Relaxed surfaces of GeSn3Se4 (Pmc21)

Miller indices refer to the conventional cell with roughly a = 4.0 Å, b = 9.1 Å, c = 11.4 Å. A slab's termination, or an adsorbate's site, needn't be the most stable one. Unless it was free, the lattice is the bulk crystal's, which may come from another functional.

A (001) slab (2 Ge, 8 Se and 6 Sn atoms), relaxed in r2SCAN+rVV10 with the first 8 atoms held:
16
Lattice="4.046 0 0 0 9.1346 0 0 0 23.1091" pbc="T T F"
Se 0 1.086 9.847
Se 0 5.609 9.817
Sn 2.023 7.459 10.163
Sn 2.023 2.928 10.265
Sn 0 8.514 12.845
Ge 0 3.992 13.029
Se 2.023 1.225 13.152
Se 2.023 5.64 13.213
Sn 0 0.615 7.169
Ge 0 5.132 7.349
Se 2.023 7.896 7.468
Se 2.023 3.473 7.556
Se 0 3.498 15.516
Se 0 8.045 15.559
Sn 2.023 1.625 15.821
Sn 2.023 6.195 15.883

A (001) slab (4 Ge, 16 Se and 12 Sn atoms), relaxed in r2SCAN+rVV10 with the first 16 atoms held:
32
Lattice="4.046 0 0 0 9.1346 0 0 0 34.5183" pbc="T T F"
Sn 0 8.514 12.845
Ge 0 3.992 13.029
Se 2.023 1.225 13.152
Se 2.023 5.64 13.213
Se 0 3.525 15.522
Se 0 8.049 15.551
Sn 2.023 1.676 15.867
Sn 2.023 6.207 15.969
Sn 0 0.62 18.549
Ge 0 5.143 18.734
Se 2.023 3.495 18.917
Se 2.023 7.91 18.857
Se 0 5.609 21.226
Se 0 1.086 21.256
Sn 2.023 7.459 21.572
Sn 2.023 2.928 21.674
Sn 0 0.657 7.168
Ge 0 5.189 7.401
Se 2.023 7.922 7.413
Se 2.023 3.518 7.526
Se 0 1.108 9.85
Se 0 5.645 9.881
Sn 2.023 7.515 10.105
Sn 2.023 2.971 10.22
Sn 0 8.503 24.235
Ge 0 3.946 24.453
Se 2.023 1.217 24.571
Se 2.023 5.61 24.619
Se 0 3.472 26.939
Se 0 8.027 26.952
Sn 2.023 1.594 27.245
Sn 2.023 6.177 27.285
